Relaxed structures: I4/mmm VNi3(001) on P4/nmm NaMgAs(001)

8 cells of VNi3(001) on 5 of NaMgAs(001), with [1-10] along [120]; the film is strained by −0.9% and −0.9% in the plane and +1.0% along its normal. The learned potential PET-MAD placed the film on the substrate, for up to three pairs of terminations. DFT then relaxed up to 6 Å on each side of the interface, with the rest of the substrate held and the rest of the film rigid, and the same atoms of each slab alone.

The interface (30 As, 30 Mg, 30 Na, 96 Ni and 32 V atoms), relaxed in r2SCAN+rVV10:
218
Lattice="4.3654 8.7307 0 -8.7307 4.3654 0 0 0 48" pbc="T T F"
Na -4.372 2.186 7.329
Na -0.007 2.186 7.329
Na -4.372 6.552 7.329
Na -0.007 6.552 7.329
Na -4.372 10.917 7.329
As -6.559 4.369 8.25
As -2.193 4.369 8.25
As 2.172 4.369 8.25
As -2.193 8.734 8.25
As 2.172 8.734 8.25
Mg -2.192 2.184 9.809
Mg -4.378 4.365 9.808
Mg -0.012 4.365 9.808
Mg -6.558 6.549 9.809
Mg -2.192 6.549 9.809
Mg 2.173 6.549 9.809
Mg -4.378 8.73 9.808
Mg -0.012 8.73 9.808
Mg 4.353 8.73 9.808
Mg -2.192 10.915 9.809
As -0.008 2.185 11.338
As -4.373 6.55 11.338
As -0.008 6.55 11.338
As -4.373 10.916 11.338
As -0.008 10.916 11.338
Na -6.548 4.365 12.352
Na -2.183 4.365 12.352
Na 2.183 4.365 12.352
Na -2.183 8.731 12.352
Na 2.183 8.731 12.352
Na -4.365 2.183 14.261
Na 0 2.183 14.261
Na -4.365 6.548 14.261
Na 0 6.548 14.261
Na -4.365 10.913 14.261
As -6.548 4.365 15.306
As -2.183 4.365 15.306
As 2.183 4.365 15.306
As -2.183 8.731 15.306
As 2.183 8.731 15.306
Mg 0 0 16.849
Mg -2.183 2.183 16.849
Mg -4.365 4.365 16.849
Mg 0 4.365 16.849
Mg -6.548 6.548 16.849
Mg -2.183 6.548 16.849
Mg 2.183 6.548 16.849
Mg -4.365 8.731 16.849
Mg 0 8.731 16.849
Mg -2.183 10.913 16.849
As -4.365 2.183 18.391
As 0 2.183 18.391
As -4.365 6.548 18.391
As 0 6.548 18.391
As -4.365 10.913 18.391
Na -6.548 4.365 19.436
Na -2.183 4.365 19.436
Na 2.183 4.365 19.436
Na -2.183 8.731 19.436
Na 2.183 8.731 19.436
Na -4.365 2.183 21.345
Na 0 2.183 21.345
Na -4.365 6.548 21.345
Na 0 6.548 21.345
Na -4.365 10.913 21.345
As -2.214 4.339 22.369
As -6.53 8.693 22.375
As 2.211 8.745 22.356
As -2.212 8.752 22.358
As -6.549 4.362 22.454
Mg 2.191 6.549 23.843
Mg -0.007 8.736 23.828
Mg -2.187 2.172 23.926
Mg -0.001 4.35 23.859
Mg -2.197 6.542 23.852
Mg -4.366 8.725 23.937
Mg -4.359 4.351 23.974
Mg -6.543 6.549 23.992
Mg 4.352 8.732 23.973
Mg -2.193 10.895 23.958
As -0.006 6.55 25.424
As -0.019 2.204 25.557
As -4.327 6.553 25.56
As -4.401 10.903 25.57
As 0.005 10.862 25.564
Na -2.073 4.404 26.087
Na 2.122 4.518 26.094
Na -2.102 8.632 26.075
Na 2.031 8.651 26.075
Na -6.548 4.316 26.157
Ni -0.522 2.501 28.11
Ni -3.832 6.849 28.111
Ni -4.914 10.199 28.148
Ni 0.486 10.155 28.147
Ni -4.892 4.673 28.318
Ni 0.532 4.701 28.318
Ni -7.085 5.822 28.324
Ni -1.64 5.77 28.338
Ni 1.597 6.892 28.283
Ni -0.587 7.936 28.288
Ni -1.681 11.213 28.282
Ni -3.874 12.364 28.275
Ni -2.757 3.549 28.384
Ni -5.973 7.951 28.377
Ni -2.793 9.064 28.416
Ni 2.719 9.1 28.413
Ni 2.201 5.272 29.936
Ni 1.03 8.541 29.945
Ni 0.004 0.915 29.975
V -2.204 1.964 30.012
Ni -4.41 3.013 29.974
V 1.076 3.067 30.001
V -6.569 4.148 29.969
Ni -1.08 4.095 29.953
V -3.28 5.232 30
Ni -5.421 6.316 29.975
V -0.013 6.331 30.024
Ni -2.241 7.387 29.961
V 3.244 7.418 29.993
V -4.391 8.516 30.012
V -1.11 9.59 29.99
Ni -3.327 10.731 29.971
Ni -0.56 2.508 31.803
Ni -2.748 3.598 31.788
Ni -4.927 4.682 31.794
Ni 0.537 4.695 31.783
Ni -7.1 5.787 31.793
Ni -1.651 5.771 31.785
Ni -3.837 6.872 31.805
Ni 1.616 6.883 31.783
Ni -6.02 7.969 31.786
Ni -0.575 7.962 31.787
Ni -2.749 9.059 31.785
Ni 2.707 9.057 31.783
Ni 0.523 10.146 31.801
Ni -4.93 10.153 31.798
Ni -1.666 11.237 31.796
Ni -3.842 12.344 31.795
V -0.019 0.872 33.575
Ni -2.201 1.963 33.575
V -4.384 3.055 33.575
Ni 1.073 3.055 33.575
Ni -6.567 4.146 33.575
V -1.11 4.146 33.575
Ni -3.293 5.237 33.575
V 2.164 5.237 33.575
V -5.476 6.329 33.575
Ni -0.019 6.329 33.575
V -2.201 7.42 33.575
Ni 3.255 7.42 33.575
Ni -4.384 8.511 33.575
V 1.073 8.511 33.575
Ni -1.11 9.603 33.575
V -3.293 10.694 33.575
Ni -0.564 2.509 35.37
Ni -2.747 3.601 35.37
Ni -4.93 4.692 35.37
Ni 0.527 4.692 35.37
Ni -7.112 5.783 35.37
Ni -1.656 5.783 35.37
Ni -3.838 6.875 35.37
Ni 1.618 6.875 35.37
Ni -6.021 7.966 35.37
Ni -0.564 7.966 35.37
Ni -2.747 9.057 35.37
Ni 2.71 9.057 35.37
Ni -4.93 10.149 35.37
Ni 0.527 10.149 35.37
Ni -1.656 11.24 35.37
Ni -3.838 12.331 35.37
V -2.203 1.963 37.143
V 1.071 3.055 37.143
V -6.568 4.146 37.143
V -3.294 5.237 37.143
V -0.02 6.329 37.143
V 3.254 7.42 37.143
V -4.385 8.511 37.143
V -1.111 9.603 37.143
Ni -0.017 0.874 37.155
Ni -4.382 3.056 37.155
Ni -1.109 4.148 37.155
Ni 2.166 5.239 37.155
Ni -5.474 6.33 37.155
Ni -2.2 7.422 37.155
Ni 1.074 8.513 37.155
Ni -3.291 10.696 37.155
Ni -0.563 2.51 38.954
Ni -2.746 3.6 38.953
Ni -4.928 4.692 38.954
Ni 0.528 4.691 38.953
Ni -7.111 5.782 38.953
Ni -1.654 5.784 38.954
Ni -3.837 6.874 38.953
Ni 1.62 6.875 38.954
Ni -6.02 7.966 38.954
Ni -0.563 7.965 38.953
Ni -2.746 9.057 38.954
Ni 2.711 9.057 38.953
Ni -4.929 10.148 38.953
Ni 0.528 10.149 38.954
Ni -1.655 11.239 38.953
Ni -3.837 12.332 38.954
V -0.017 0.873 40.738
Ni -2.199 1.964 40.681
V -4.382 3.056 40.738
Ni 1.075 3.056 40.681
Ni -6.564 4.147 40.681
V -1.108 4.147 40.738
Ni -3.29 5.239 40.681
V 2.166 5.239 40.738
V -5.473 6.33 40.738
Ni -0.016 6.33 40.681
V -2.199 7.421 40.738
Ni 3.258 7.421 40.681
Ni -4.381 8.512 40.681
V 1.075 8.513 40.738
Ni -1.107 9.604 40.681
V -3.291 10.695 40.738

The strained slab of I4/mmm VNi3(001) alone (96 Ni and 32 V atoms), relaxed in r2SCAN+rVV10:
128
Lattice="4.3654 8.7307 0 -8.7307 4.3654 0 0 0 25.6" pbc="T T F"
Ni -0.566 2.504 6.582
Ni -2.749 3.595 6.582
Ni -4.931 4.687 6.582
Ni 0.525 4.686 6.582
Ni -7.114 5.778 6.582
Ni -1.657 5.778 6.582
Ni -3.84 6.869 6.582
Ni 1.617 6.869 6.582
Ni -6.023 7.961 6.582
Ni -0.566 7.961 6.582
Ni -2.749 9.052 6.582
Ni 2.708 9.052 6.582
Ni -4.931 10.143 6.582
Ni 0.525 10.143 6.582
Ni -1.657 11.235 6.582
Ni -3.84 12.326 6.582
Ni -0.02 0.867 8.24
Ni -4.386 3.05 8.24
Ni -1.112 4.141 8.24
Ni 2.162 5.232 8.24
Ni -5.477 6.324 8.24
Ni -2.203 7.415 8.24
Ni 1.071 8.506 8.24
Ni -3.295 10.689 8.24
V -2.203 1.958 8.271
V 1.071 3.049 8.271
V -6.569 4.141 8.271
V -3.295 5.232 8.271
V -0.021 6.324 8.271
V 3.253 7.415 8.271
V -4.386 8.506 8.271
V -1.112 9.598 8.271
Ni -0.566 2.504 10.064
Ni -2.749 3.595 10.064
Ni -4.932 4.687 10.064
Ni 0.525 4.686 10.064
Ni -7.114 5.778 10.064
Ni -1.658 5.778 10.064
Ni -3.84 6.869 10.064
Ni 1.616 6.869 10.064
Ni -6.023 7.961 10.064
Ni -0.566 7.961 10.064
Ni -2.749 9.052 10.064
Ni 2.708 9.052 10.064
Ni -4.932 10.143 10.064
Ni 0.525 10.143 10.064
Ni -1.658 11.235 10.064
Ni -3.84 12.326 10.064
V -0.021 0.867 11.842
Ni -2.203 1.958 11.842
V -4.386 3.05 11.842
Ni 1.071 3.05 11.842
Ni -6.569 4.141 11.842
V -1.112 4.141 11.842
Ni -3.295 5.232 11.842
V 2.162 5.232 11.842
V -5.478 6.324 11.842
Ni -0.021 6.324 11.842
V -2.203 7.415 11.842
Ni 3.253 7.415 11.842
Ni -4.386 8.506 11.842
V 1.071 8.506 11.842
Ni -1.112 9.598 11.842
V -3.295 10.689 11.842
Ni -0.566 2.504 13.637
Ni -2.749 3.595 13.637
Ni -4.932 4.686 13.637
Ni 0.525 4.686 13.637
Ni -7.114 5.778 13.637
Ni -1.658 5.778 13.637
Ni -3.841 6.869 13.637
Ni 1.616 6.869 13.637
Ni -6.023 7.96 13.637
Ni -0.566 7.961 13.637
Ni -2.749 9.052 13.637
Ni 2.708 9.052 13.637
Ni -4.932 10.143 13.637
Ni 0.525 10.143 13.637
Ni -1.658 11.235 13.637
Ni -3.841 12.326 13.637
Ni -0.019 0.868 15.422
V -2.205 1.958 15.41
V 1.069 3.049 15.41
Ni -4.385 3.051 15.422
V -6.57 4.141 15.41
Ni -1.111 4.142 15.422
V -3.296 5.232 15.41
Ni 2.163 5.234 15.422
Ni -5.476 6.325 15.422
V -0.022 6.323 15.41
Ni -2.202 7.416 15.422
V 3.252 7.415 15.41
V -4.387 8.506 15.41
Ni 1.072 8.508 15.422
V -1.113 9.597 15.41
Ni -3.293 10.69 15.422
Ni -0.565 2.504 17.221
Ni -2.748 3.595 17.22
Ni -4.93 4.687 17.221
Ni 0.526 4.686 17.22
Ni -7.113 5.777 17.22
Ni -1.656 5.778 17.221
Ni -3.839 6.869 17.22
Ni 1.618 6.87 17.221
Ni -6.022 7.961 17.221
Ni -0.565 7.96 17.22
Ni -2.748 9.052 17.221
Ni 2.709 9.051 17.22
Ni -4.931 10.143 17.22
Ni 0.526 10.144 17.221
Ni -1.657 11.234 17.22
Ni -3.839 12.326 17.221
Ni -2.201 1.959 18.948
Ni 1.073 3.051 18.948
Ni -6.566 4.142 18.948
Ni -3.292 5.233 18.948
Ni -0.018 6.324 18.948
Ni 3.256 7.416 18.948
Ni -4.384 8.507 18.948
Ni -1.109 9.598 18.948
V -0.019 0.868 19.005
V -4.384 3.051 19.005
V -1.11 4.142 19.005
V 2.164 5.233 19.005
V -5.475 6.325 19.005
V -2.201 7.416 19.005
V 1.073 8.507 19.005
V -3.293 10.69 19.005

The interface (30 As, 30 Mg, 30 Na, 96 Ni and 32 V atoms), relaxed in r2SCAN+rVV10:
218
Lattice="4.3654 8.7307 0 -8.7307 4.3654 0 0 0 48" pbc="T T F"
Na -4.372 2.186 7.223
Na -0.007 2.186 7.223
Na -4.372 6.552 7.223
Na -0.007 6.552 7.223
Na -4.372 10.917 7.223
As -6.559 4.369 8.144
As -2.193 4.369 8.144
As 2.172 4.369 8.144
As -2.193 8.734 8.144
As 2.172 8.734 8.144
Mg -2.192 2.184 9.703
Mg -4.378 4.365 9.701
Mg -0.012 4.365 9.701
Mg -6.558 6.549 9.703
Mg -2.192 6.549 9.703
Mg 2.173 6.549 9.703
Mg -4.378 8.73 9.701
Mg -0.012 8.73 9.701
Mg 4.353 8.73 9.701
Mg -2.192 10.915 9.703
As -0.008 2.185 11.231
As -4.373 6.55 11.231
As -0.008 6.55 11.231
As -4.373 10.916 11.231
As -0.008 10.916 11.231
Na -6.548 4.365 12.246
Na -2.183 4.365 12.246
Na 2.183 4.365 12.246
Na -2.183 8.731 12.246
Na 2.183 8.731 12.246
Na -4.365 2.183 14.155
Na 0 2.183 14.155
Na -4.365 6.548 14.155
Na 0 6.548 14.155
Na -4.365 10.913 14.155
As -6.548 4.365 15.199
As -2.183 4.365 15.199
As 2.183 4.365 15.199
As -2.183 8.731 15.199
As 2.183 8.731 15.199
Mg 0 0 16.742
Mg -2.183 2.183 16.742
Mg -4.365 4.365 16.742
Mg 0 4.365 16.742
Mg -6.548 6.548 16.742
Mg -2.183 6.548 16.742
Mg 2.183 6.548 16.742
Mg -4.365 8.731 16.742
Mg 0 8.731 16.742
Mg -2.183 10.913 16.742
As -4.365 2.183 18.285
As 0 2.183 18.285
As -4.365 6.548 18.285
As 0 6.548 18.285
As -4.365 10.913 18.285
Na -6.548 4.365 19.33
Na -2.183 4.365 19.33
Na 2.183 4.365 19.33
Na -2.183 8.731 19.33
Na 2.183 8.731 19.33
Na -4.365 2.183 21.238
Na 0 2.183 21.238
Na -4.365 6.548 21.238
Na 0 6.548 21.238
Na -4.365 10.913 21.238
As -2.118 4.353 22.217
As -2.259 8.75 22.226
As -6.646 4.407 22.299
As 2.271 8.685 22.3
As 2.183 4.37 22.39
Mg -4.358 4.361 23.661
Mg -2.188 6.548 23.723
Mg -0.016 8.736 23.667
Mg -2.156 2.182 23.762
Mg -2.216 10.917 23.773
Mg -0.012 4.373 23.878
Mg -6.573 6.525 23.915
Mg 2.197 6.574 23.924
Mg -4.363 8.724 23.893
Mg -0.005 0.002 24.014
As -4.365 2.186 25.178
As -4.326 6.492 25.349
As -0.054 6.599 25.349
As -0.06 2.192 25.625
As -4.318 10.911 25.642
Na -2.255 4.458 26.032
Na -2.116 8.628 26.041
Na -6.203 4.195 26.094
Na 2.162 4.36 26.132
Na 1.835 8.913 26.098
Ni -0.663 1.437 28.215
V -4 6.172 28.207
V -0.427 6.879 28.205
Ni -3.791 11.632 28.175
V 0.262 3.735 28.405
V -4.698 9.309 28.421
V -2.902 2.677 28.453
Ni -4.938 3.89 28.541
Ni -1.811 4.913 28.548
Ni 1.66 5.735 28.535
Ni -6.098 7.314 28.533
Ni -2.624 8.141 28.549
Ni 0.485 9.166 28.536
V -1.556 10.386 28.472
V -7.056 5.132 28.597
V 2.605 7.92 28.601
Ni 0.974 2.205 30.229
Ni -1.205 3.194 30.191
Ni -6.593 3.301 30.19
Ni -0.078 5.366 30.212
Ni -5.484 5.538 30.247
Ni -2.219 6.526 30.239
Ni 1.037 7.514 30.247
Ni -4.362 7.682 30.213
Ni 4.324 8.707 30.158
Ni 2.141 9.753 30.191
Ni -3.24 9.858 30.198
Ni -5.418 10.847 30.23
Ni -0.04 10.894 30.23
Ni -3.351 4.372 30.276
Ni -1.092 8.684 30.282
Ni 2.145 4.342 30.365
Ni -2.79 2.69 32.016
Ni 0.461 3.783 32.031
Ni -7.148 4.916 32
V -1.699 4.876 32.04
Ni -3.854 6.016 32.027
Ni -0.588 7.035 32.027
Ni 2.701 8.137 31.999
V -2.743 8.176 32.043
Ni -4.905 9.268 32.032
Ni -1.654 10.365 32.017
V -0.616 1.594 32.057
V -4.967 3.831 32.052
V 1.599 5.953 32.065
V -6.042 7.099 32.065
V 0.522 9.224 32.053
V -3.83 11.46 32.059
Ni 1.052 2.161 33.822
Ni -1.131 3.252 33.822
Ni -3.313 4.344 33.822
Ni 2.143 4.344 33.822
Ni -5.496 5.435 33.822
Ni -0.039 5.435 33.822
Ni -2.222 6.527 33.822
Ni 3.235 6.527 33.822
Ni -4.405 7.618 33.822
Ni 1.052 7.618 33.822
Ni -1.131 8.709 33.822
Ni 4.326 8.709 33.822
Ni -3.313 9.801 33.822
Ni 2.143 9.801 33.822
Ni -0.039 10.892 33.822
Ni -2.222 11.983 33.822
Ni -0.585 1.615 35.618
V -2.768 2.707 35.618
Ni -4.95 3.798 35.618
V 0.506 3.798 35.618
V -7.133 4.889 35.618
Ni -1.676 4.889 35.618
V -3.859 5.981 35.618
Ni 1.598 5.981 35.618
Ni -6.042 7.072 35.618
V -0.585 7.072 35.618
Ni -2.768 8.164 35.618
V 2.689 8.164 35.618
V -4.95 9.255 35.618
Ni 0.506 9.255 35.618
V -1.676 10.346 35.618
Ni -3.859 11.438 35.618
Ni 1.052 2.161 37.389
Ni -1.13 3.253 37.39
Ni -3.313 4.344 37.389
Ni 2.144 4.344 37.39
Ni -5.496 5.435 37.39
Ni -0.039 5.435 37.389
Ni -2.222 6.527 37.39
Ni 3.235 6.526 37.389
Ni -4.404 7.618 37.389
Ni 1.052 7.618 37.39
Ni -1.13 8.709 37.389
Ni 4.326 8.709 37.39
Ni -3.313 9.8 37.39
Ni 2.144 9.8 37.389
Ni -0.039 10.892 37.39
Ni -2.222 11.983 37.389
V -0.584 1.616 39.198
Ni -2.768 2.708 39.19
V -4.949 3.798 39.198
Ni 0.506 3.799 39.19
Ni -7.133 4.89 39.19
V -1.675 4.89 39.198
Ni -3.859 5.981 39.19
V 1.599 5.981 39.198
V -6.041 7.072 39.198
Ni -0.585 7.073 39.19
V -2.767 8.164 39.198
Ni 2.689 8.164 39.19
Ni -4.95 9.255 39.19
V 0.507 9.255 39.198
Ni -1.676 10.347 39.19
V -3.858 11.438 39.198
Ni 1.054 2.162 40.866
Ni -1.129 3.252 40.866
Ni -3.312 4.344 40.866
Ni 2.145 4.343 40.866
Ni -5.494 5.434 40.866
Ni -0.038 5.436 40.866
Ni -2.22 6.526 40.866
Ni 3.236 6.527 40.866
Ni -4.403 7.618 40.866
Ni 1.054 7.617 40.866
Ni -1.129 8.71 40.866
Ni 4.328 8.708 40.866
Ni -3.311 9.8 40.866
Ni 2.145 9.801 40.866
Ni -0.037 10.891 40.866
Ni -2.22 11.984 40.866

The strained slab of I4/mmm VNi3(001) alone (96 Ni and 32 V atoms), relaxed in r2SCAN+rVV10:
128
Lattice="4.3654 8.7307 0 -8.7307 4.3654 0 0 0 25.6" pbc="T T F"
V -2.769 2.71 6.572
V 0.506 3.797 6.572
V -7.135 4.892 6.572
V -3.857 5.982 6.572
V -0.586 7.076 6.572
V 2.687 8.163 6.572
V -4.952 9.257 6.572
V -1.677 10.348 6.572
Ni -0.587 1.616 6.661
Ni -4.952 3.8 6.661
Ni -1.677 4.891 6.661
Ni 1.594 5.982 6.661
Ni -6.043 7.074 6.661
Ni -2.77 8.166 6.661
Ni 0.505 9.257 6.661
Ni -3.861 11.44 6.661
Ni 1.05 2.162 8.37
Ni -1.132 3.254 8.37
Ni -3.315 4.346 8.37
Ni 2.141 4.345 8.37
Ni -5.497 5.437 8.37
Ni -0.041 5.437 8.37
Ni -2.224 6.529 8.37
Ni 3.232 6.528 8.37
Ni -4.406 7.62 8.37
Ni 1.049 7.619 8.37
Ni -1.133 8.712 8.37
Ni 4.324 8.71 8.371
Ni -3.315 9.803 8.37
Ni 2.141 9.802 8.37
Ni -0.041 10.894 8.37
Ni -2.224 11.985 8.37
V -0.588 1.616 10.189
Ni -2.769 2.709 10.17
V -4.952 3.8 10.189
Ni 0.504 3.8 10.17
Ni -7.135 4.891 10.17
V -1.678 4.891 10.189
Ni -3.861 5.983 10.17
V 1.595 5.982 10.189
V -6.044 7.073 10.189
Ni -0.587 7.074 10.17
V -2.77 8.165 10.19
Ni 2.687 8.165 10.17
Ni -4.952 9.257 10.17
V 0.504 9.256 10.189
Ni -1.678 10.349 10.17
V -3.862 11.439 10.189
Ni 1.05 2.163 11.962
Ni -1.133 3.254 11.962
Ni -3.316 4.345 11.962
Ni 2.141 4.345 11.962
Ni -5.498 5.437 11.962
Ni -0.041 5.437 11.962
Ni -2.224 6.528 11.962
Ni 3.232 6.528 11.962
Ni -4.407 7.619 11.962
Ni 1.05 7.619 11.962
Ni -1.133 8.711 11.962
Ni 4.324 8.711 11.962
Ni -3.316 9.802 11.962
Ni 2.141 9.802 11.962
Ni -0.042 10.893 11.962
Ni -2.224 11.985 11.962
Ni -0.587 1.617 13.758
V -2.77 2.708 13.758
Ni -4.953 3.8 13.758
V 0.504 3.8 13.758
V -7.135 4.891 13.758
Ni -1.679 4.891 13.758
V -3.861 5.982 13.758
Ni 1.595 5.982 13.758
Ni -6.044 7.074 13.758
V -0.587 7.074 13.758
Ni -2.77 8.165 13.758
V 2.687 8.165 13.758
V -4.953 9.256 13.758
Ni 0.504 9.256 13.758
V -1.679 10.348 13.758
Ni -3.861 11.439 13.758
Ni 1.05 2.162 15.529
Ni -1.133 3.254 15.53
Ni -3.315 4.345 15.529
Ni 2.141 4.345 15.53
Ni -5.498 5.437 15.53
Ni -0.041 5.436 15.529
Ni -2.224 6.528 15.53
Ni 3.233 6.528 15.529
Ni -4.407 7.619 15.529
Ni 1.05 7.619 15.53
Ni -1.133 8.71 15.529
Ni 4.324 8.711 15.53
Ni -3.315 9.802 15.53
Ni 2.141 9.802 15.529
Ni -0.041 10.893 15.53
Ni -2.224 11.985 15.529
V -0.586 1.617 17.338
Ni -2.77 2.709 17.329
V -4.952 3.8 17.338
Ni 0.504 3.8 17.329
Ni -7.135 4.892 17.329
V -1.678 4.891 17.338
Ni -3.861 5.983 17.329
V 1.596 5.983 17.338
V -6.043 7.074 17.338
Ni -0.587 7.074 17.329
V -2.769 8.165 17.338
Ni 2.687 8.166 17.329
Ni -4.953 9.257 17.329
V 0.505 9.257 17.338
Ni -1.679 10.348 17.329
V -3.86 11.439 17.338
Ni 1.052 2.163 19.006
Ni -1.131 3.253 19.006
Ni -3.314 4.346 19.006
Ni 2.143 4.345 19.006
Ni -5.496 5.436 19.006
Ni -0.04 5.437 19.006
Ni -2.222 6.527 19.006
Ni 3.234 6.528 19.006
Ni -4.405 7.62 19.006
Ni 1.052 7.619 19.006
Ni -1.131 8.711 19.006
Ni 4.326 8.71 19.006
Ni -3.313 9.801 19.006
Ni 2.143 9.802 19.006
Ni -0.039 10.893 19.006
Ni -2.223 11.985 19.006
